Relaxed structures from a DFT study of Mn on Ta's site in Ta2O5 (C2/c)

They can include metastable forms and reference structures, such as a clean host or a free molecule. Learned potentials proposed many of the starting structures, and made any amorphous part.

A periodic cell (MnO50Ta19, charge +2), relaxed in r2SCAN:
70
Lattice="6.4114 -7.3006 0.0282 -7.7548 -2.4335 5.341 -5.068 -7.3006 -5.3974" pbc="T T T"
Ta -0.814 -13.369 -4.147
Ta -3.63 -10.917 -3.971
O -5.25 -6.696 -4.017
Mn -3.683 -6.059 -3.968
O -1.77 -14.941 -3.373
O -1.783 -10.073 -3.374
O -4.308 -9.461 -2.859
O 2.221 -12.041 -2.84
O -0.748 -12.425 -2.579
O -7.197 -10.012 -2.574
O -0.754 -7.589 -2.544
O -3.268 -11.818 -2.052
O 3.14 -9.43 -2.001
O -3.297 -6.943 -2.013
Ta -7.848 -8.519 -1.478
Ta -1.46 -6.087 -1.476
Ta -1.401 -10.905 -1.419
O 0.386 -10.263 -1.36
O -6.09 -7.8 -1.374
O 0.326 -5.361 -1.361
Ta -4.231 -13.281 -1.305
O -6.059 -12.706 -1.346
Ta -4.29 -8.47 -1.299
Ta 2.094 -6.058 -1.272
Ta 2.165 -10.963 -1.236
O -2.539 -14.293 -0.689
O -8.91 -11.803 -0.698
O -2.452 -9.393 -0.709
O 3.958 -6.964 -0.669
O -2.439 -4.517 -0.679
O -4.957 -10.02 -0.183
O -4.955 -5.167 -0.185
O 1.441 -7.534 -0.113
O 1.453 -2.611 -0.113
O -5.006 -14.915 0.038
O -7.78 -14.371 0.086
O -1.486 -11.936 0.101
O -7.959 -9.471 0.116
O -1.468 -7.038 0.117
O -1.436 -2.152 0.154
O -3.961 -2.792 0.63
O -3.988 -12.566 0.66
O -3.967 -7.666 0.656
O 2.506 -5.187 0.7
O -10.524 -9.837 0.832
Ta -8.45 -11.005 1.243
Ta -2.095 -8.529 1.237
Ta -8.54 -6.144 1.24
Ta -2.09 -3.681 1.239
O -6.726 -11.697 1.33
O -0.33 -9.256 1.32
O -6.753 -6.828 1.292
O -0.315 -4.38 1.343
Ta -4.931 -10.94 1.398
Ta 1.436 -8.537 1.421
Ta -4.973 -6.142 1.382
O -3.132 -10.089 1.974
O -9.575 -7.661 1.955
O -3.149 -5.2 2.001
O -5.652 -9.48 2.517
O -5.699 -4.596 2.465
O 0.762 -7.081 2.614
O -2.125 -7.553 2.803
O -8.522 -5.137 2.783
O -4.634 -6.942 3.354
O -4.638 -2.1 3.35
Ta -2.776 -10.94 3.936
Ta -2.782 -6.058 3.911
O -1.012 -10.204 4.037
Ta -5.654 -3.648 3.993

A periodic cell (MnO50Ta19, atomic moments summing to 2 μB), relaxed in r2SCAN:
70
Lattice="6.4114 -7.3006 0.0282 -7.7548 -2.4335 5.341 -5.068 -7.3006 -5.3974" pbc="T T T"
Ta -0.641 -13.441 -4.114
Ta -3.617 -10.972 -3.997
O -5.264 -6.743 -4.019
Mn -3.562 -6.065 -3.833
O -1.756 -14.944 -3.388
O -1.802 -10.078 -3.375
O 2.151 -11.94 -2.853
O -4.307 -9.492 -2.839
O -0.772 -12.427 -2.566
O -7.178 -10.021 -2.581
O -0.759 -7.572 -2.542
O -3.283 -6.941 -2.052
O -3.297 -11.827 -2.031
O 3.124 -9.397 -1.999
Ta -1.411 -10.922 -1.451
Ta -7.841 -8.529 -1.493
Ta -1.443 -6.076 -1.454
O 0.354 -10.238 -1.352
O -6.085 -7.784 -1.393
O 0.336 -5.357 -1.352
Ta -4.248 -13.307 -1.288
O -6.061 -12.727 -1.318
Ta 2.134 -10.969 -1.288
Ta -4.296 -8.481 -1.306
Ta 2.113 -6.049 -1.221
O -2.548 -14.308 -0.676
O -8.879 -11.825 -0.721
O -2.459 -9.385 -0.718
O -2.456 -4.516 -0.703
O 3.973 -6.951 -0.648
O -4.974 -9.985 -0.165
O -4.969 -5.136 -0.165
O 1.445 -7.55 -0.116
O 1.426 -2.694 -0.149
O -4.914 -14.997 -0.032
O -7.821 -14.351 0.102
O -1.479 -11.929 0.101
O -7.849 -9.451 0.096
O -1.468 -7.026 0.118
O -1.449 -2.158 0.132
O -10.379 -10.058 0.636
O -3.959 -2.783 0.647
O -3.984 -12.522 0.669
O -3.966 -7.633 0.66
O 2.482 -5.198 0.695
Ta -8.588 -10.932 1.205
Ta -2.136 -8.534 1.244
Ta -8.555 -6.111 1.226
Ta -2.111 -3.681 1.229
O -6.784 -11.639 1.294
O -0.342 -9.222 1.318
O -6.767 -6.798 1.303
O -0.337 -4.38 1.334
Ta -5.015 -10.952 1.395
Ta 1.442 -8.545 1.433
Ta -4.993 -6.078 1.419
O -9.569 -7.666 1.949
O -3.137 -10.079 1.98
O -3.126 -5.208 1.991
O -5.63 -9.469 2.553
O 0.768 -7.063 2.6
O -5.638 -4.595 2.553
O -2.12 -7.558 2.804
O -8.534 -5.145 2.79
O -4.621 -2.091 3.334
O -4.62 -6.952 3.356
Ta -2.81 -10.933 3.921
Ta -2.802 -6.066 3.939
O -1.036 -10.213 3.999
Ta -5.676 -3.578 4.124

A periodic cell (MnO50Ta19, atomic moments summing to 3.7 μB), relaxed in r2SCAN:
70
Lattice="6.4114 -7.3006 0.0282 -7.7548 -2.4335 5.341 -5.068 -7.3006 -5.3974" pbc="T T T"
Ta -0.629 -13.438 -4.129
Ta -3.63 -11.008 -3.951
O -5.268 -6.721 -4.042
Mn -3.548 -6.041 -3.821
O -1.751 -14.952 -3.39
O -1.804 -10.064 -3.375
O 2.147 -11.927 -2.849
O -4.313 -9.495 -2.829
O -0.769 -12.433 -2.572
O -7.17 -10.021 -2.586
O -0.765 -7.56 -2.558
O -3.289 -6.935 -2.066
O -3.297 -11.855 -2.013
O 3.123 -9.395 -1.995
Ta -7.834 -8.51 -1.502
Ta -1.445 -6.067 -1.452
Ta -1.449 -10.962 -1.449
O 0.327 -10.251 -1.361
O -6.076 -7.791 -1.383
O 0.334 -5.355 -1.353
O -6.08 -12.695 -1.336
Ta 2.107 -10.955 -1.285
Ta -4.284 -8.483 -1.303
Ta -4.311 -13.416 -1.227
Ta 2.112 -6.049 -1.224
O -2.464 -14.282 -0.692
O -8.888 -11.81 -0.716
O -2.466 -9.391 -0.707
O 3.974 -6.95 -0.652
O -2.46 -4.522 -0.705
O -4.981 -9.98 -0.16
O -4.974 -5.138 -0.17
O -4.923 -14.911 -0.06
O 1.446 -7.56 -0.13
O 1.446 -2.648 -0.086
O -7.868 -14.324 0.101
O -1.456 -11.921 0.13
O -7.886 -9.463 0.091
O -1.461 -7.034 0.114
O -1.444 -2.158 0.136
O -10.389 -9.988 0.631
O -3.957 -2.786 0.643
O -3.957 -12.509 0.676
O -3.957 -7.635 0.659
O 2.458 -5.203 0.688
Ta -8.535 -10.964 1.217
Ta -2.118 -8.538 1.243
Ta -8.537 -6.113 1.227
Ta -2.119 -3.677 1.229
O -6.761 -11.657 1.308
O -0.334 -9.229 1.323
O -6.759 -6.816 1.311
O -0.344 -4.388 1.319
Ta -4.985 -10.946 1.4
Ta 1.449 -8.539 1.429
Ta -4.987 -6.097 1.405
O -9.572 -7.66 1.949
O -3.132 -10.08 1.981
O -3.139 -5.205 1.988
O -5.628 -9.468 2.548
O -5.656 -4.609 2.538
O 0.771 -7.076 2.591
O -2.122 -7.555 2.804
O -8.531 -5.151 2.795
O -4.629 -6.952 3.347
O -4.614 -2.105 3.333
Ta -2.804 -10.942 3.925
Ta -2.806 -6.057 3.93
O -1.033 -10.217 3.988
Ta -5.678 -3.609 4.09

A periodic cell (MnO50Ta19, charge -2, atomic moments summing to 3.9 μB), relaxed in r2SCAN:
70
Lattice="6.4114 -7.3006 0.0282 -7.7548 -2.4335 5.341 -5.068 -7.3006 -5.3974" pbc="T T T"
Ta -0.65 -13.456 -4.126
O -5.387 -6.829 -4.05
Ta -3.635 -11.028 -3.935
Mn -3.572 -6.078 -3.883
O -1.779 -14.956 -3.379
O -1.803 -10.091 -3.386
O 2.097 -11.819 -2.841
O -4.314 -9.488 -2.836
O -0.76 -12.444 -2.552
O -7.166 -10.008 -2.584
O -0.771 -7.568 -2.554
O -3.301 -6.921 -2.077
O -3.299 -11.858 -2.01
O 3.133 -9.356 -1.99
Ta -1.463 -10.987 -1.46
Ta -7.847 -8.508 -1.468
Ta -1.465 -6.044 -1.485
O -6.077 -12.667 -1.36
O 0.298 -10.224 -1.35
O -6.075 -7.79 -1.375
Ta 2.087 -10.93 -1.299
Ta -4.287 -8.468 -1.313
O 0.329 -5.363 -1.345
Ta -4.348 -13.494 -1.169
Ta 2.106 -6.051 -1.227
O -2.424 -14.256 -0.683
O -8.849 -11.847 -0.745
O -2.469 -9.382 -0.719
O 3.961 -6.948 -0.665
O -2.466 -4.507 -0.703
O -4.966 -9.968 -0.156
O -4.973 -5.116 -0.158
O -4.955 -14.914 -0.106
O 1.448 -7.571 -0.132
O 1.433 -2.722 -0.109
O -7.858 -14.34 0.098
O -1.44 -11.887 0.147
O -7.82 -9.466 0.099
O -1.465 -7.023 0.093
O -1.444 -2.16 0.123
O -10.298 -10.141 0.586
O -3.948 -12.498 0.681
O -3.956 -7.621 0.651
O 2.433 -5.218 0.678
O -3.95 -2.765 0.692
Ta -8.585 -10.955 1.211
Ta -2.119 -8.532 1.213
Ta -8.527 -6.108 1.229
Ta -2.131 -3.662 1.235
O -6.758 -11.654 1.282
O -0.339 -9.224 1.327
O -6.741 -6.8 1.317
O -0.358 -4.384 1.326
Ta -5.003 -10.956 1.396
Ta -4.98 -6.066 1.419
Ta 1.446 -8.524 1.453
O -3.126 -10.062 1.981
O -9.485 -7.618 1.979
O -3.118 -5.212 1.981
O -5.638 -9.465 2.54
O 0.768 -7.057 2.579
O -5.618 -4.609 2.564
O -2.111 -7.562 2.785
O -8.514 -5.12 2.793
O -4.62 -6.968 3.345
O -4.613 -2.099 3.354
Ta -2.793 -10.929 3.92
Ta -2.775 -6.072 3.933
O -1.015 -10.22 4.006
Ta -5.663 -3.612 4.169

A periodic cell (MnO50Ta19, charge -4), relaxed in r2SCAN:
70
Lattice="6.4114 -7.3006 0.0282 -7.7548 -2.4335 5.341 -5.068 -7.3006 -5.3974" pbc="T T T"
Ta -0.582 -13.478 -4.153
O -5.302 -6.747 -4.015
Ta -3.637 -11.051 -3.908
Mn -3.454 -6.085 -3.74
O -1.746 -14.971 -3.386
O -1.805 -10.089 -3.399
O 2.204 -11.941 -2.752
O -4.344 -9.507 -2.84
O -0.744 -12.454 -2.568
O -7.159 -10.014 -2.596
O -0.762 -7.582 -2.578
O -3.278 -11.833 -2.035
O 3.155 -9.364 -1.978
O -3.321 -7.02 -1.93
Ta -1.598 -6.063 -1.625
Ta -1.458 -11.003 -1.501
Ta -7.851 -8.5 -1.483
O -6.084 -12.666 -1.355
O 0.301 -10.229 -1.397
O -6.083 -7.788 -1.373
O 0.292 -5.398 -1.366
Ta 2.089 -10.942 -1.272
Ta -4.324 -8.536 -1.279
Ta 2.038 -6.033 -1.207
Ta -4.36 -13.534 -1.112
O -2.393 -14.244 -0.702
O -8.841 -11.847 -0.736
O -2.475 -9.412 -0.704
O 3.983 -6.946 -0.654
O -2.46 -4.508 -0.698
O -4.993 -9.997 -0.125
O 1.458 -7.581 -0.124
O -4.983 -5.112 -0.126
O 1.431 -2.706 -0.082
O -4.909 -14.874 -0.045
O -7.842 -14.335 0.097
O -1.415 -11.888 0.124
O -7.797 -9.475 0.084
O -1.461 -7.03 0.063
O -1.432 -2.15 0.114
O -10.272 -10.113 0.613
O -3.926 -12.482 0.691
O -3.976 -7.637 0.685
O 2.42 -5.217 0.666
O -3.944 -2.77 0.696
Ta -8.559 -10.967 1.181
Ta -2.083 -8.474 1.151
Ta -8.484 -6.073 1.224
Ta -2.121 -3.651 1.207
O -6.733 -11.677 1.304
O -0.325 -9.239 1.321
O -6.719 -6.807 1.333
O -0.359 -4.399 1.318
Ta -4.979 -10.961 1.447
Ta 1.45 -8.516 1.478
Ta -4.966 -6.064 1.454
O -9.476 -7.588 1.873
O -3.116 -10.055 1.989
O -3.109 -5.208 1.983
O -5.641 -9.475 2.562
O 0.777 -7.073 2.585
O -5.608 -4.6 2.598
O -2.103 -7.557 2.781
O -8.475 -5.105 2.806
O -4.629 -6.966 3.365
O -4.602 -2.098 3.366
Ta -2.786 -10.901 3.896
Ta -2.767 -6.081 3.917
O -1.005 -10.188 4.025
Ta -5.672 -3.608 4.217

A periodic cell (MnO50Ta19, charge -4, atomic moments summing to 4 μB), relaxed in r2SCAN:
70
Lattice="6.4114 -7.3006 0.0282 -7.7548 -2.4335 5.341 -5.068 -7.3006 -5.3974" pbc="T T T"
Ta -0.671 -13.449 -4.138
O -5.478 -6.925 -4.045
Ta -3.63 -11.012 -3.929
Mn -3.623 -6.121 -3.926
O -1.791 -14.949 -3.376
O -1.778 -10.086 -3.401
O 2.078 -11.819 -2.838
O -4.293 -9.461 -2.844
O -7.168 -9.986 -2.588
O -0.745 -12.449 -2.543
O -0.767 -7.576 -2.536
O -3.266 -11.805 -2.04
O 3.139 -9.37 -1.987
O -3.272 -6.968 -1.903
Ta -1.46 -10.99 -1.465
Ta -7.84 -8.494 -1.474
Ta -1.487 -6.067 -1.469
O -6.086 -12.604 -1.38
Ta 2.088 -10.949 -1.293
O 0.304 -10.223 -1.345
Ta -4.285 -8.48 -1.285
O -6.077 -7.779 -1.349
O 0.327 -5.372 -1.328
Ta -4.372 -13.496 -1.198
Ta 2.091 -6.044 -1.219
O -8.836 -11.842 -0.757
O -2.438 -14.244 -0.695
O -2.453 -9.391 -0.695
O 3.962 -6.938 -0.676
O -2.479 -4.514 -0.692
O -5.015 -14.909 -0.31
O 1.467 -7.588 -0.153
O -4.971 -5.131 -0.15
O -4.963 -9.99 -0.145
O 1.441 -2.718 -0.125
O -7.842 -14.33 0.099
O -1.438 -11.887 0.142
O -7.82 -9.459 0.103
O -1.428 -7.016 0.144
O -1.449 -2.168 0.107
O -10.29 -10.157 0.583
O -3.961 -12.511 0.666
O -3.951 -7.644 0.698
O 2.432 -5.218 0.671
O -3.958 -2.764 0.707
Ta -8.582 -10.938 1.205
Ta -2.11 -8.528 1.214
Ta -8.544 -6.121 1.226
Ta -2.133 -3.655 1.227
O -6.757 -11.663 1.289
O -0.334 -9.236 1.334
O -6.747 -6.792 1.325
O -0.354 -4.363 1.334
Ta -5.006 -10.964 1.419
Ta -4.978 -6.078 1.434
Ta 1.443 -8.511 1.459
O -3.131 -10.07 1.985
O -9.453 -7.609 2.017
O -3.12 -5.213 1.981
O -5.641 -9.463 2.529
O 0.779 -6.994 2.497
O -5.615 -4.61 2.56
O -2.102 -7.566 2.801
O -8.512 -5.106 2.778
O -4.614 -2.082 3.345
O -4.612 -6.962 3.358
Ta -2.789 -10.917 3.911
Ta -2.757 -6.066 3.924
O -1.005 -10.234 4.004
Ta -5.646 -3.614 4.17

A periodic cell (MnO50Ta19, charge -3, atomic moments summing to 4.8 μB), relaxed in r2SCAN:
70
Lattice="6.4114 -7.3006 0.0282 -7.7548 -2.4335 5.341 -5.068 -7.3006 -5.3974" pbc="T T T"
Ta -0.671 -13.454 -4.129
O -5.478 -6.923 -4.039
Ta -3.636 -11.016 -3.927
Mn -3.62 -6.118 -3.928
O -1.791 -14.958 -3.372
O -1.784 -10.08 -3.399
O 2.083 -11.817 -2.843
O -4.3 -9.463 -2.846
O -7.164 -9.996 -2.581
O -0.748 -12.447 -2.542
O -0.767 -7.571 -2.548
O -3.268 -11.802 -2.046
O 3.138 -9.365 -1.988
O -3.268 -6.964 -1.911
Ta -1.457 -10.989 -1.46
Ta -7.847 -8.49 -1.469
Ta -1.484 -6.062 -1.467
O -6.09 -12.61 -1.391
Ta 2.09 -10.947 -1.301
O 0.309 -10.22 -1.347
Ta -4.281 -8.476 -1.293
O -6.077 -7.789 -1.345
O 0.327 -5.374 -1.328
Ta -4.373 -13.495 -1.202
Ta 2.097 -6.052 -1.228
O -8.838 -11.844 -0.757
O -2.427 -14.245 -0.689
O -2.459 -9.39 -0.694
O 3.954 -6.946 -0.675
O -2.462 -4.507 -0.693
O -5.006 -14.908 -0.311
O 1.458 -7.593 -0.155
O -4.966 -5.128 -0.152
O -4.959 -9.988 -0.145
O 1.442 -2.717 -0.117
O -7.845 -14.335 0.103
O -1.436 -11.884 0.145
O -7.822 -9.457 0.097
O -1.431 -7.019 0.138
O -1.444 -2.166 0.118
O -10.288 -10.158 0.576
O -3.957 -12.514 0.669
O -3.959 -7.64 0.696
O 2.419 -5.212 0.664
O -3.945 -2.763 0.704
Ta -8.581 -10.948 1.208
Ta -2.112 -8.53 1.218
Ta -8.544 -6.117 1.231
Ta -2.142 -3.654 1.241
O -6.756 -11.656 1.28
O -0.336 -9.236 1.346
O -6.745 -6.795 1.32
O -0.358 -4.362 1.326
Ta -4.999 -10.968 1.408
Ta -4.983 -6.075 1.429
Ta 1.44 -8.509 1.455
O -3.126 -10.067 1.989
O -9.446 -7.606 2.019
O -3.114 -5.214 1.981
O -5.641 -9.466 2.533
O 0.789 -6.993 2.494
O -5.612 -4.607 2.561
O -2.112 -7.568 2.799
O -8.511 -5.103 2.783
O -4.617 -2.087 3.35
O -4.622 -6.965 3.352
Ta -2.788 -10.924 3.923
Ta -2.76 -6.07 3.935
O -1.012 -10.223 4.009
Ta -5.654 -3.611 4.172

A periodic cell (MnO50Ta19, charge -1, atomic moments summing to 2.9 μB), relaxed in r2SCAN:
70
Lattice="6.4114 -7.3006 0.0282 -7.7548 -2.4335 5.341 -5.068 -7.3006 -5.3974" pbc="T T T"
Ta -0.627 -13.445 -4.128
O -5.267 -6.72 -4.049
Ta -3.627 -11.015 -3.947
Mn -3.542 -6.034 -3.877
O -1.75 -14.954 -3.399
O -1.805 -10.08 -3.375
O 2.16 -11.932 -2.852
O -4.309 -9.497 -2.829
O -0.759 -12.444 -2.569
O -7.176 -10.013 -2.591
O -0.763 -7.567 -2.548
O -3.285 -6.935 -2.062
O -3.302 -11.873 -2.002
O 3.118 -9.391 -1.998
Ta -1.465 -10.974 -1.456
Ta -7.843 -8.503 -1.479
Ta -1.46 -6.067 -1.46
O -6.083 -12.669 -1.358
O 0.322 -10.264 -1.37
O -6.071 -7.787 -1.397
O 0.329 -5.364 -1.358
Ta 2.104 -10.962 -1.296
Ta -4.285 -8.473 -1.31
Ta -4.336 -13.463 -1.196
Ta 2.11 -6.049 -1.222
O -2.433 -14.261 -0.693
O -8.879 -11.821 -0.721
O -2.461 -9.389 -0.709
O 3.975 -6.952 -0.656
O -2.461 -4.517 -0.708
O -4.975 -9.97 -0.157
O -4.974 -5.135 -0.163
O -4.945 -14.899 -0.068
O 1.447 -7.562 -0.128
O 1.435 -2.697 -0.102
O -7.855 -14.331 0.098
O -1.451 -11.905 0.14
O -7.839 -9.457 0.096
O -1.464 -7.027 0.111
O -1.447 -2.158 0.13
O -10.368 -10.039 0.629
O -3.961 -2.786 0.642
O -3.957 -12.499 0.684
O -3.96 -7.626 0.66
O 2.468 -5.213 0.689
Ta -8.588 -10.938 1.21
Ta -2.127 -8.537 1.238
Ta -8.536 -6.112 1.217
Ta -2.12 -3.671 1.234
O -6.78 -11.643 1.295
O -0.337 -9.22 1.322
O -6.755 -6.807 1.318
O -0.348 -4.387 1.321
Ta -5.01 -10.953 1.392
Ta 1.45 -8.536 1.439
Ta -4.988 -6.075 1.424
O -9.561 -7.658 1.935
O -3.132 -10.075 1.984
O -3.132 -5.206 1.986
O -5.626 -9.469 2.551
O 0.77 -7.073 2.584
O -5.638 -4.599 2.565
O -2.121 -7.554 2.799
O -8.53 -5.149 2.792
O -4.614 -2.1 3.342
O -4.625 -6.956 3.35
Ta -2.807 -10.943 3.917
Ta -2.79 -6.053 3.935
O -1.033 -10.22 4
Ta -5.676 -3.594 4.149

A periodic cell (MnO50Ta19, charge +1, atomic moments summing to 1 μB), relaxed in r2SCAN:
70
Lattice="6.4114 -7.3006 0.0282 -7.7548 -2.4335 5.341 -5.068 -7.3006 -5.3974" pbc="T T T"
Ta -0.693 -13.417 -4.113
Ta -3.619 -10.957 -3.998
O -5.23 -6.73 -4.013
Mn -3.604 -6.046 -3.906
O -1.762 -14.941 -3.388
O -1.798 -10.079 -3.372
O -4.302 -9.486 -2.852
O 2.163 -12.002 -2.833
O -0.767 -12.427 -2.567
O -7.187 -10.013 -2.582
O -0.753 -7.577 -2.532
O -3.276 -6.944 -2.082
O -3.286 -11.822 -2.042
O 3.119 -9.415 -2.011
Ta -7.835 -8.519 -1.486
Ta -1.447 -6.077 -1.46
Ta -1.407 -10.901 -1.441
O 0.366 -10.249 -1.351
O -6.078 -7.783 -1.404
Ta -4.229 -13.289 -1.307
O -6.055 -12.722 -1.327
Ta 2.146 -10.97 -1.261
Ta -4.287 -8.473 -1.317
O 0.335 -5.357 -1.349
Ta 2.112 -6.052 -1.231
O -2.522 -14.283 -0.689
O -8.891 -11.821 -0.708
O -2.457 -9.383 -0.721
O 3.966 -6.96 -0.652
O -2.451 -4.518 -0.694
O -4.961 -9.995 -0.175
O -4.965 -5.15 -0.17
O 1.426 -2.688 -0.153
O 1.44 -7.542 -0.11
O -4.912 -14.951 0.052
O -7.794 -14.372 0.095
O -1.508 -11.923 0.103
O -7.875 -9.446 0.103
O -1.478 -7.031 0.114
O -1.448 -2.161 0.132
O -3.964 -2.792 0.635
O -4.01 -12.564 0.664
O -10.425 -10.01 0.681
O -3.968 -7.641 0.655
O 2.511 -5.199 0.703
Ta -8.577 -10.931 1.219
Ta -2.131 -8.532 1.248
Ta -8.539 -6.13 1.23
Ta -2.096 -3.682 1.235
O -6.789 -11.64 1.297
O -0.344 -9.235 1.315
O -6.757 -6.807 1.303
O -0.327 -4.386 1.343
Ta -5.017 -10.943 1.399
Ta 1.433 -8.549 1.427
Ta -4.981 -6.096 1.418
O -9.58 -7.668 1.947
O -3.145 -10.086 1.973
O -3.129 -5.206 1.998
O -5.641 -9.471 2.544
O -5.648 -4.594 2.541
O 0.762 -7.084 2.612
O -2.122 -7.555 2.807
O -8.534 -5.142 2.781
O -4.619 -6.952 3.358
O -4.628 -2.089 3.351
Ta -2.802 -10.939 3.921
Ta -2.788 -6.054 3.934
O -1.036 -10.201 4.013
Ta -5.676 -3.596 4.099

A periodic cell (MnO50Ta19, charge +1, atomic moments summing to 2.9 μB), relaxed in r2SCAN:
70
Lattice="6.4114 -7.3006 0.0282 -7.7548 -2.4335 5.341 -5.068 -7.3006 -5.3974" pbc="T T T"
Ta -0.658 -13.427 -4.119
Ta -3.628 -10.981 -3.981
O -5.269 -6.725 -3.991
Mn -3.623 -5.974 -3.796
O -1.758 -14.946 -3.364
O -1.795 -10.074 -3.372
O 2.113 -11.889 -2.843
O -4.313 -9.493 -2.841
O -0.78 -12.417 -2.571
O -7.186 -10.024 -2.571
O -0.757 -7.577 -2.562
O -3.303 -6.926 -2.076
O -3.298 -11.826 -2.036
O 3.14 -9.388 -1.987
Ta -7.85 -8.524 -1.498
Ta -1.439 -6.077 -1.469
Ta -1.411 -10.928 -1.433
O -6.098 -7.804 -1.365
O 0.335 -5.355 -1.36
Ta -4.257 -13.311 -1.28
O -6.066 -12.723 -1.326
Ta 2.13 -10.933 -1.252
O 0.346 -10.222 -1.339
Ta -4.293 -8.484 -1.313
Ta 2.114 -6.051 -1.235
O -2.544 -14.307 -0.673
O -8.882 -11.829 -0.716
O -2.471 -9.392 -0.721
O -2.457 -4.521 -0.701
O 3.974 -6.952 -0.643
O -4.983 -9.988 -0.17
O -4.969 -5.142 -0.177
O 1.445 -7.546 -0.122
O 1.449 -2.61 -0.093
O -4.921 -14.965 -0.007
O -7.826 -14.349 0.098
O -1.467 -11.934 0.112
O -7.973 -9.476 0.108
O -1.464 -7.037 0.101
O -1.439 -2.158 0.148
O -10.377 -10.01 0.648
O -3.956 -7.651 0.644
O -3.959 -12.516 0.664
O 2.477 -5.189 0.688
O -3.954 -2.779 0.655
Ta -8.477 -11.019 1.235
Ta -2.112 -8.534 1.237
Ta -8.541 -6.116 1.231
Ta -2.113 -3.684 1.235
O -6.72 -11.692 1.317
O -0.333 -9.238 1.314
O -6.764 -6.825 1.292
O -0.334 -4.385 1.322
Ta -4.949 -10.935 1.4
Ta 1.435 -8.528 1.429
Ta -4.984 -6.124 1.38
O -3.121 -10.082 1.98
O -9.602 -7.657 1.952
O -3.14 -5.211 1.985
O -5.629 -9.471 2.541
O -5.672 -4.621 2.493
O 0.766 -7.068 2.603
O -2.117 -7.559 2.796
O -8.527 -5.151 2.795
O -4.624 -6.953 3.343
O -4.632 -2.107 3.332
Ta -2.792 -10.938 3.938
Ta -2.802 -6.07 3.923
O -1.018 -10.216 3.993
Ta -5.668 -3.629 4.027
